Relaxed structures from a DFT study of H2S adsorbed on GaN(0001), with OH on three in four of the top Ga atoms and H2O on the rest

They can include metastable forms and reference structures, such as a clean host or a free molecule. Learned potentials proposed many of the starting structures, and made any amorphous part.

A slab (Ga48H26N48O12S), relaxed in r2SCAN+rVV10 with the first 57 atoms held:
135
Lattice="11.0056 0 0 -5.5028 9.5311 0 0 0 29" pbc="T T F"
H 1.828 0.011 5
H -0.904 1.588 5.001
H 1.827 3.166 5.001
H 7.331 3.188 5
H 4.599 4.765 5.001
H 7.33 6.343 5
H 1.828 6.365 5.001
H -0.904 7.942 5.001
H 1.827 9.52 5.001
N 7.339 0.003 6.021
N 4.586 1.588 5.954
N 10.085 1.588 6.021
N 1.836 3.18 6.021
N 7.339 3.174 6.02
N -0.917 4.766 5.954
N 4.582 4.765 6.021
N -3.667 6.357 6.02
N 1.836 6.351 6.021
N -0.921 7.942 6.021
N 4.586 7.942 5.954
N -3.667 9.528 6.02
Ga 3.708 0.068 6.604
Ga 0.917 1.588 6.64
Ga 6.341 1.589 6.604
Ga 3.708 3.109 6.604
Ga -1.795 3.245 6.604
Ga 0.839 4.766 6.604
Ga 6.42 4.765 6.64
Ga -1.795 6.286 6.604
Ga 3.708 6.422 6.604
Ga 0.917 7.942 6.64
Ga 6.342 7.943 6.604
Ga 3.708 9.463 6.603
N 3.668 0 8.56
N 9.171 0 8.56
N 0.917 1.589 8.56
N 6.42 1.589 8.56
N -1.834 3.177 8.56
N 3.668 3.177 8.56
N 0.917 4.766 8.56
N 6.42 4.766 8.56
N -1.834 6.354 8.56
N 3.668 6.354 8.56
N -4.586 7.943 8.56
N 0.917 7.943 8.56
Ga 1.834 0 9.198
Ga 7.337 0 9.198
Ga -0.917 1.589 9.198
Ga 4.586 1.589 9.198
Ga 1.834 3.177 9.198
Ga 7.337 3.177 9.198
Ga -0.917 4.766 9.198
Ga 4.586 4.766 9.198
Ga -3.668 6.354 9.198
Ga 1.834 6.354 9.198
Ga -0.917 7.943 9.198
Ga 4.586 7.943 9.198
N -0.912 1.598 11.131
N 1.837 3.171 11.143
N 7.336 3.162 11.146
N -0.915 4.774 11.138
N 4.585 4.768 11.144
N 7.336 6.338 11.132
N 1.828 6.357 11.141
N -0.913 7.939 11.143
N 4.582 7.955 11.136
N -3.666 9.524 11.128
N 7.324 0 11.155
N 4.593 1.591 11.158
Ga 9.165 0.021 11.774
Ga 0.919 1.573 11.775
Ga 6.42 1.585 11.84
Ga -1.829 3.189 11.786
Ga 3.671 3.176 11.79
Ga 0.914 4.764 11.785
Ga 6.426 4.751 11.784
Ga -1.839 6.355 11.799
Ga 3.664 6.368 11.765
Ga 0.912 7.938 11.817
Ga 6.425 7.931 11.764
Ga -1.835 9.527 11.787
N 9.174 0.04 13.712
N 0.932 1.562 13.705
N -1.82 3.2 13.713
N 6.416 4.732 13.718
N 0.924 4.753 13.729
N -1.858 6.353 13.74
N 3.674 6.387 13.711
N 6.421 7.919 13.693
N -1.844 9.525 13.717
N 6.416 1.578 13.832
N 3.668 3.195 13.762
N 0.913 7.921 13.769
Ga 1.819 3.16 14.306
Ga 4.595 4.792 14.286
Ga 4.597 7.981 14.268
Ga -0.898 1.624 14.357
Ga 4.553 1.573 14.405
Ga 7.373 3.179 14.415
Ga -0.914 4.779 14.399
Ga 1.845 6.333 14.385
Ga 7.314 6.339 14.378
Ga -0.942 7.938 14.392
Ga -3.669 9.503 14.365
Ga 1.853 9.5 14.417
O 4.13 1.57 16.209
O -0.633 1.8 16.17
O 1.81 2.863 16.224
O 7.795 3.451 16.185
O -0.652 5.076 16.19
O 4.587 5.073 16.206
O 2.164 6.127 16.192
O 6.963 6.24 16.195
O -1.058 8.173 16.205
O 4.694 8.23 16.184
O -3.974 9.35 16.187
O 2.202 9.303 16.225
H 2.594 2.264 16.423
H 0.939 2.399 16.43
H 3.717 5.535 16.426
H 5.398 5.648 16.4
H 5.571 8.736 16.368
H 3.889 8.757 16.442
H 4.156 0.648 16.52
H 7.388 5.419 16.501
H 9.609 2.259 16.553
H 1.421 5.658 16.602
H 1.635 8.614 16.597
H -3.348 8.713 16.562
H -1.323 4.612 16.706
H -0.98 7.317 16.651
H 7.234 3.066 16.884
H 5.323 1.982 17.81
H 6.986 1.007 17.869
S 6.385 1.933 18.649

A slab (Ga48H26N48O12S), relaxed in r2SCAN+rVV10 with the first 57 atoms held:
135
Lattice="11.0056 0 0 -5.5028 9.5311 0 0 0 29" pbc="T T F"
H 1.828 0.011 5
H -0.904 1.588 5.001
H 1.827 3.166 5.001
H 7.331 3.188 5
H 4.599 4.765 5.001
H 7.33 6.343 5
H 1.828 6.365 5.001
H -0.904 7.942 5.001
H 1.827 9.52 5.001
N 7.339 0.003 6.021
N 4.586 1.588 5.954
N 10.085 1.588 6.021
N 1.836 3.18 6.021
N 7.339 3.174 6.02
N -0.917 4.766 5.954
N 4.582 4.765 6.021
N -3.667 6.357 6.02
N 1.836 6.351 6.021
N -0.921 7.942 6.021
N 4.586 7.942 5.954
N -3.667 9.528 6.02
Ga 3.708 0.068 6.604
Ga 0.917 1.588 6.64
Ga 6.341 1.589 6.604
Ga 3.708 3.109 6.604
Ga -1.795 3.245 6.604
Ga 0.839 4.766 6.604
Ga 6.42 4.765 6.64
Ga -1.795 6.286 6.604
Ga 3.708 6.422 6.604
Ga 0.917 7.942 6.64
Ga 6.342 7.943 6.604
Ga 3.708 9.463 6.603
N 3.668 0 8.56
N 9.171 0 8.56
N 0.917 1.589 8.56
N 6.42 1.589 8.56
N -1.834 3.177 8.56
N 3.668 3.177 8.56
N 0.917 4.766 8.56
N 6.42 4.766 8.56
N -1.834 6.354 8.56
N 3.668 6.354 8.56
N -4.586 7.943 8.56
N 0.917 7.943 8.56
Ga 1.834 0 9.198
Ga 7.337 0 9.198
Ga -0.917 1.589 9.198
Ga 4.586 1.589 9.198
Ga 1.834 3.177 9.198
Ga 7.337 3.177 9.198
Ga -0.917 4.766 9.198
Ga 4.586 4.766 9.198
Ga -3.668 6.354 9.198
Ga 1.834 6.354 9.198
Ga -0.917 7.943 9.198
Ga 4.586 7.943 9.198
N -0.912 1.6 11.131
N 1.836 3.173 11.142
N 7.336 3.163 11.145
N -0.917 4.776 11.14
N 4.586 4.769 11.143
N 7.337 6.34 11.133
N 1.829 6.358 11.142
N -0.912 7.94 11.144
N 4.584 7.955 11.135
N -3.666 9.525 11.129
N 7.325 -0.001 11.153
N 4.591 1.592 11.156
Ga 9.167 0.021 11.772
Ga 0.919 1.575 11.776
Ga 6.419 1.586 11.833
Ga -1.83 3.19 11.789
Ga 3.67 3.178 11.786
Ga 0.913 4.765 11.785
Ga 6.427 4.751 11.784
Ga -1.839 6.357 11.803
Ga 3.665 6.369 11.764
Ga -4.58 7.932 11.766
Ga 0.914 7.939 11.818
Ga -1.835 9.527 11.788
N 9.177 0.041 13.706
N 0.933 1.565 13.706
N -1.823 3.201 13.72
N 6.419 4.732 13.719
N 0.922 4.757 13.73
N -1.857 6.359 13.746
N 3.676 6.388 13.71
N 6.422 7.92 13.697
N -1.843 9.527 13.719
N 6.413 1.578 13.815
N 3.667 3.197 13.755
N 0.917 7.924 13.771
Ga 1.819 3.164 14.303
Ga 4.596 4.79 14.281
Ga 4.597 7.983 14.266
Ga -0.898 1.623 14.359
Ga 4.554 1.577 14.396
Ga 7.367 3.171 14.414
Ga -0.915 4.781 14.4
Ga 1.848 6.337 14.386
Ga 7.314 6.339 14.382
Ga -0.937 7.944 14.398
Ga -3.668 9.507 14.369
Ga 1.856 9.509 14.41
O 4.16 1.623 16.201
O -0.617 1.799 16.168
O 1.831 2.866 16.223
O 7.738 3.394 16.204
O -0.671 5.073 16.195
O 4.569 5.078 16.205
O 2.19 6.088 16.185
O 6.955 6.22 16.198
O -1.025 8.181 16.214
O 4.668 8.23 16.187
O -3.964 9.358 16.189
O 2.26 9.385 16.202
H 2.629 2.274 16.41
H 0.969 2.395 16.437
H 3.678 5.541 16.395
H 5.378 5.66 16.39
H 5.531 8.737 16.382
H 3.848 8.755 16.428
H 7.367 5.387 16.492
H 4.225 0.725 16.564
H 9.594 2.171 16.578
H 1.448 5.625 16.604
H -0.944 7.32 16.649
H -3.322 8.737 16.565
H -1.309 4.565 16.709
H 1.561 8.961 16.713
H 7.115 3.005 16.842
H 4.887 3.481 17.991
S 5.652 2.602 18.656
H 6.102 3.531 19.517

A slab (Ga48H26N48O12S), relaxed in r2SCAN+rVV10 with the first 57 atoms held:
135
Lattice="11.0056 0 0 -5.5028 9.5311 0 0 0 29" pbc="T T F"
H 1.828 0.011 5
H -0.904 1.588 5.001
H 1.827 3.166 5.001
H 7.331 3.188 5
H 4.599 4.765 5.001
H 7.33 6.343 5
H 1.828 6.365 5.001
H -0.904 7.942 5.001
H 1.827 9.52 5.001
N 7.339 0.003 6.021
N 4.586 1.588 5.954
N 10.085 1.588 6.021
N 1.836 3.18 6.021
N 7.339 3.174 6.02
N -0.917 4.766 5.954
N 4.582 4.765 6.021
N -3.667 6.357 6.02
N 1.836 6.351 6.021
N -0.921 7.942 6.021
N 4.586 7.942 5.954
N -3.667 9.528 6.02
Ga 3.708 0.068 6.604
Ga 0.917 1.588 6.64
Ga 6.341 1.589 6.604
Ga 3.708 3.109 6.604
Ga -1.795 3.245 6.604
Ga 0.839 4.766 6.604
Ga 6.42 4.765 6.64
Ga -1.795 6.286 6.604
Ga 3.708 6.422 6.604
Ga 0.917 7.942 6.64
Ga 6.342 7.943 6.604
Ga 3.708 9.463 6.603
N 3.668 0 8.56
N 9.171 0 8.56
N 0.917 1.589 8.56
N 6.42 1.589 8.56
N -1.834 3.177 8.56
N 3.668 3.177 8.56
N 0.917 4.766 8.56
N 6.42 4.766 8.56
N -1.834 6.354 8.56
N 3.668 6.354 8.56
N -4.586 7.943 8.56
N 0.917 7.943 8.56
Ga 1.834 0 9.198
Ga 7.337 0 9.198
Ga -0.917 1.589 9.198
Ga 4.586 1.589 9.198
Ga 1.834 3.177 9.198
Ga 7.337 3.177 9.198
Ga -0.917 4.766 9.198
Ga 4.586 4.766 9.198
Ga -3.668 6.354 9.198
Ga 1.834 6.354 9.198
Ga -0.917 7.943 9.198
Ga 4.586 7.943 9.198
N -0.914 1.603 11.133
N 1.836 3.172 11.142
N 7.335 3.164 11.145
N -0.917 4.776 11.142
N 4.585 4.769 11.142
N 7.339 6.342 11.135
N 1.83 6.355 11.139
N -0.913 7.942 11.145
N 4.587 7.956 11.137
N -3.667 9.525 11.133
N 1.826 9.53 11.147
N 4.588 1.589 11.154
Ga 9.169 0.022 11.773
Ga 0.917 1.576 11.779
Ga 6.417 1.582 11.823
Ga -1.832 3.192 11.793
Ga 3.67 3.176 11.785
Ga 0.913 4.764 11.785
Ga 6.425 4.754 11.781
Ga -1.837 6.359 11.806
Ga 3.666 6.369 11.764
Ga -4.579 7.932 11.774
Ga 0.917 7.938 11.808
Ga -1.836 9.527 11.795
N 9.18 0.042 13.707
N 0.928 1.567 13.708
N -1.832 3.207 13.729
N 6.415 4.735 13.714
N 0.921 4.754 13.73
N 3.678 6.388 13.709
N 6.425 7.919 13.713
N -1.843 9.526 13.732
N 6.411 1.568 13.796
N 3.669 3.194 13.752
N -1.852 6.362 13.751
N 0.926 7.921 13.752
Ga 1.821 3.161 14.302
Ga 4.593 4.789 14.284
Ga 4.596 7.982 14.272
Ga -0.901 1.626 14.369
Ga 4.56 1.577 14.4
Ga 7.351 3.163 14.389
Ga -0.913 4.782 14.407
Ga 1.847 6.337 14.379
Ga 7.319 6.335 14.387
Ga -0.921 7.945 14.396
Ga -3.667 9.509 14.379
Ga 1.856 9.504 14.401
O 4.226 1.663 16.215
O -0.658 1.837 16.174
O 1.881 2.878 16.226
O 7.578 3.332 16.215
O 4.514 5.049 16.204
O -0.643 5.108 16.194
O 2.175 6.095 16.182
O 6.994 6.138 16.205
O -0.874 8.187 16.208
O 4.647 8.237 16.194
O -4.045 9.439 16.18
O 2.225 9.377 16.2
H 2.707 2.321 16.417
H 7.294 5.234 16.432
H 3.611 5.507 16.389
H 5.292 5.623 16.441
H 3.812 8.743 16.428
H 5.494 8.778 16.383
H 1.054 2.382 16.472
H 4.328 0.783 16.61
H 9.535 2.173 16.577
H 1.424 5.64 16.593
H -0.781 7.323 16.636
H 6.926 2.835 16.723
H 1.522 8.906 16.667
H -1.219 4.598 16.772
H -3.39 9.013 16.752
H -3.182 7.051 17.734
S -2.654 7.758 18.768
H -3.743 7.562 19.528
